Relaxed structures: Fd-3m YIr2(100) on P63mc GaN(11-20)

1 cell of YIr2(100) on 1 of GaN(11-20), with [01-1] along [0001]; the film is strained by +3.8% and −2.5% in the plane and −0.3% along its normal. The learned potential PET-MAD placed the film on the substrate, for up to three pairs of terminations. DFT then relaxed up to 6 Å on each side of the interface, with the rest of the substrate held and the rest of the film rigid, and the same atoms of each slab alone.

The interface (24 Ga, 14 Ir, 24 N and 7 Y atoms), relaxed in r2SCAN+rVV10:
69
Lattice="5.1828 0 0 0 5.512 0 0 0 44.8" pbc="T T F"
N 3.25 0.934 6.92
N 0.658 4.575 6.92
Ga 5.057 0.725 7.148
Ga 2.465 4.783 7.146
N 0.642 1.835 8.507
Ga 2.592 1.857 8.468
N 3.233 3.675 8.507
Ga 5.181 3.653 8.468
N 3.223 0.927 10.096
Ga 5.177 0.911 10.124
N 0.632 4.583 10.096
Ga 2.586 4.6 10.124
N 0.639 1.837 11.691
Ga 2.591 1.837 11.691
Ga 0 3.675 11.691
N 3.23 3.675 11.691
Ga 0 0.919 13.282
N 3.23 0.919 13.282
N 0.639 4.593 13.282
Ga 2.591 4.593 13.282
N 0.639 1.837 14.873
Ga 2.591 1.837 14.873
Ga 0 3.675 14.873
N 3.23 3.675 14.873
Ga 0 0.919 16.464
N 3.23 0.919 16.464
N 0.639 4.593 16.464
Ga 2.591 4.593 16.464
N 0.639 1.837 18.056
Ga 2.591 1.837 18.056
Ga 0 3.675 18.056
N 3.23 3.675 18.056
N 3.234 0.903 19.619
Ga 5.182 0.916 19.641
Ga 2.588 4.585 19.648
N 0.636 4.592 19.653
N 0.642 1.844 21.231
Ga 2.587 1.831 21.177
N 3.221 3.658 21.242
Ga 5.173 3.678 21.247
N 3.262 0.855 22.708
Ga 0.019 0.938 22.835
N 0.622 4.601 22.844
Ga 2.566 4.538 22.862
Ga 2.638 1.745 24.243
N 0.688 1.941 24.421
N 3.173 3.63 24.482
Ga 5.098 3.79 24.515
Ir 0.673 0.37 25.871
Ir 3.22 0.091 26.057
Y 2.058 3.022 26.66
Ir 4.528 1.599 27.733
Ir 4.747 4.251 27.673
Y 1.988 0.229 28.62
Ir 0.708 2.903 29.63
Ir 3.322 2.992 29.616
Y 4.6 0.19 30.523
Ir 2.021 1.589 31.468
Ir 2.02 4.346 31.471
Y 4.613 2.967 32.393
Ir 3.325 0.218 33.348
Ir 0.717 0.207 33.352
Y 2.022 2.967 34.285
Ir 4.614 1.59 35.272
Ir 4.613 4.338 35.267
Y 2.022 0.21 35.996
Ir 0.796 2.971 37.089
Ir 3.248 2.961 37.094
Y 4.609 0.2 37.908

The strained slab of Fd-3m YIr2(100) alone (14 Ir and 7 Y atoms), relaxed in r2SCAN+rVV10:
21
Lattice="5.1828 0 0 0 5.512 0 0 0 25.6" pbc="T T F"
Ir 0.754 0.174 6.859
Ir 3.268 0.174 6.866
Y 1.98 2.932 7.447
Ir 4.588 1.593 8.59
Ir 4.588 4.265 8.587
Y 1.995 0.176 9.439
Ir 0.751 2.932 10.396
Ir 3.25 2.932 10.393
Y 4.59 0.175 11.368
Ir 2.002 1.552 12.312
Ir 2.001 4.309 12.315
Y 4.594 2.93 13.237
Ir 0.699 0.17 14.196
Ir 3.306 0.181 14.192
Y 2.003 2.93 15.129
Ir 4.596 1.553 16.116
Ir 4.595 4.301 16.111
Y 2.003 0.173 16.839
Ir 0.777 2.934 17.932
Ir 3.23 2.924 17.938
Y 4.591 0.163 18.751

The interface (24 Ga, 14 Ir, 24 N and 7 Y atoms), relaxed in r2SCAN+rVV10:
69
Lattice="5.1828 0 0 0 5.512 0 0 0 44.8" pbc="T T F"
N 3.25 0.934 6.969
N 0.658 4.575 6.97
Ga 5.057 0.725 7.198
Ga 2.465 4.783 7.196
Ga 2.592 1.857 8.518
Ga 5.181 3.653 8.518
N 0.642 1.835 8.557
N 3.233 3.675 8.556
N 3.223 0.927 10.146
N 0.632 4.583 10.146
Ga 5.177 0.911 10.174
Ga 2.586 4.6 10.174
N 0.639 1.837 11.741
Ga 2.591 1.837 11.741
Ga 0 3.675 11.741
N 3.23 3.675 11.741
Ga 0 0.919 13.332
N 3.23 0.919 13.332
N 0.639 4.593 13.332
Ga 2.591 4.593 13.332
N 0.639 1.837 14.923
Ga 2.591 1.837 14.923
Ga 0 3.675 14.923
N 3.23 3.675 14.923
Ga 0 0.919 16.514
N 3.23 0.919 16.514
N 0.639 4.593 16.514
Ga 2.591 4.593 16.514
N 0.639 1.837 18.105
Ga 2.591 1.837 18.105
Ga 0 3.675 18.105
N 3.23 3.675 18.105
N 3.23 0.928 19.69
Ga 5.182 0.916 19.706
N 0.637 4.588 19.707
Ga 2.587 4.609 19.668
N 3.235 3.693 21.232
N 0.636 1.814 21.308
Ga 2.585 1.867 21.269
Ga 0 3.652 21.305
Ga 2.583 4.657 22.764
Ga 5.173 0.87 22.922
N 3.24 0.975 22.856
N 0.636 4.546 22.929
N 3.21 3.841 24.348
Ga 2.642 2.03 24.419
N 0.738 1.694 24.484
Ga 5.08 3.538 24.532
Y 1.982 5.105 25.828
Ir 0.658 2.292 26.668
Ir 3.36 1.934 26.826
Y 4.568 4.854 27.851
Ir 1.98 3.505 28.539
Ir 1.886 0.766 28.625
Y 4.572 2.095 29.616
Ir 0.679 4.757 30.502
Ir 3.241 4.91 30.499
Y 1.966 2.082 31.45
Ir 4.557 0.704 32.373
Ir 4.558 3.459 32.37
Y 1.971 4.837 33.311
Ir 0.648 2.083 34.261
Ir 3.287 2.082 34.27
Y 4.565 4.839 35.225
Ir 1.968 0.759 36.12
Ir 1.966 3.399 36.128
Y 4.571 2.087 37.221
Ir 0.602 4.836 37.837
Ir 3.281 4.838 37.809

The strained slab of Fd-3m YIr2(100) alone (14 Ir and 7 Y atoms), relaxed in r2SCAN+rVV10:
21
Lattice="5.1828 0 0 0 5.512 0 0 0 25.6" pbc="T T F"
Y 1.943 5.175 6.836
Ir 0.575 2.11 7.714
Ir 3.306 2.112 7.709
Y 4.534 4.892 8.784
Ir 1.942 3.566 9.436
Ir 1.944 0.784 9.547
Y 4.534 2.126 10.495
Ir 0.656 4.869 11.433
Ir 3.231 4.865 11.432
Y 1.943 2.118 12.375
Ir 4.534 0.741 13.298
Ir 4.535 3.496 13.295
Y 1.948 4.873 14.236
Ir 0.625 2.12 15.186
Ir 3.264 2.119 15.195
Y 4.542 4.876 16.15
Ir 1.945 0.795 17.045
Ir 1.943 3.436 17.053
Y 4.548 2.124 18.146
Ir 3.259 4.875 18.735
Ir 0.579 4.873 18.763

The interface (24 Ga, 14 Ir, 24 N and 7 Y atoms), relaxed in r2SCAN+rVV10:
69
Lattice="5.1828 0 0 0 5.512 0 0 0 44.8" pbc="T T F"
N 3.25 0.934 6.704
N 0.658 4.575 6.705
Ga 5.057 0.725 6.933
Ga 2.465 4.783 6.931
N 0.642 1.835 8.292
Ga 2.592 1.857 8.253
N 3.233 3.675 8.291
Ga 5.181 3.653 8.252
N 3.223 0.927 9.881
Ga 5.177 0.911 9.909
N 0.632 4.583 9.881
Ga 2.586 4.6 9.909
N 0.639 1.837 11.476
Ga 2.591 1.837 11.476
Ga 0 3.675 11.476
N 3.23 3.675 11.476
Ga 0 0.919 13.067
N 3.23 0.919 13.067
N 0.639 4.593 13.067
Ga 2.591 4.593 13.067
N 0.639 1.837 14.658
Ga 2.591 1.837 14.658
Ga 0 3.675 14.658
N 3.23 3.675 14.658
Ga 0 0.919 16.249
N 3.23 0.919 16.249
N 0.639 4.593 16.249
Ga 2.591 4.593 16.249
N 0.639 1.837 17.84
Ga 2.591 1.837 17.84
Ga 0 3.675 17.84
N 3.23 3.675 17.84
N 3.226 0.921 19.44
Ga 5.177 0.919 19.417
N 0.636 4.6 19.422
Ga 2.586 4.596 19.425
Ga 2.584 1.846 21.032
N 0.637 1.853 20.991
N 3.226 3.677 21.01
Ga 5.173 3.681 21.007
N 3.235 0.915 22.636
Ga 5.179 0.941 22.564
N 0.643 4.622 22.574
Ga 2.587 4.589 22.604
N 0.714 1.97 24.078
N 3.24 3.659 24.161
Ga 2.666 1.84 24.272
Ga 5.173 3.808 24.258
Ir 0.231 0.587 25.448
Y 2.672 4.545 26.132
Ir 3.832 1.663 27.146
Ir 1.207 1.833 27.437
Y 0.062 4.491 28.233
Ir 2.684 3.292 29.025
Ir 2.653 0.46 29.102
Y 0.03 1.794 30.055
Ir 1.369 4.588 30.992
Ir 3.96 4.559 31.001
Y 2.662 1.827 31.941
Ir 0.07 0.45 32.864
Ir 0.071 3.205 32.861
Y 2.623 4.581 33.783
Ir 1.363 1.827 34.758
Ir 3.98 1.817 34.785
Y 5.138 4.577 35.657
Ir 2.605 0.397 36.563
Ir 2.607 3.246 36.569
Y 5.159 1.82 37.545
Ir 1.038 4.574 38.111

The strained slab of Fd-3m YIr2(100) alone (14 Ir and 7 Y atoms), relaxed in r2SCAN+rVV10:
21
Lattice="5.1828 0 0 0 5.512 0 0 0 25.6" pbc="T T F"
Ir 0.043 0.158 6.649
Y 2.632 4.463 7.107
Ir 1.315 1.8 8.171
Ir 3.954 1.795 8.171
Y 0.04 4.483 9.071
Ir 2.634 0.428 9.945
Ir 2.634 3.264 9.935
Y 0.046 1.792 10.883
Ir 1.332 4.598 11.864
Ir 3.928 4.607 11.874
Y 2.642 1.851 12.812
Ir 0.05 0.474 13.734
Ir 0.051 3.229 13.732
Y 2.602 4.605 14.654
Ir 1.342 1.851 15.628
Ir 3.959 1.841 15.656
Y 5.117 4.601 16.528
Ir 2.584 0.421 17.434
Ir 2.586 3.27 17.439
Y 5.138 1.843 18.416
Ir 1.017 4.598 18.981
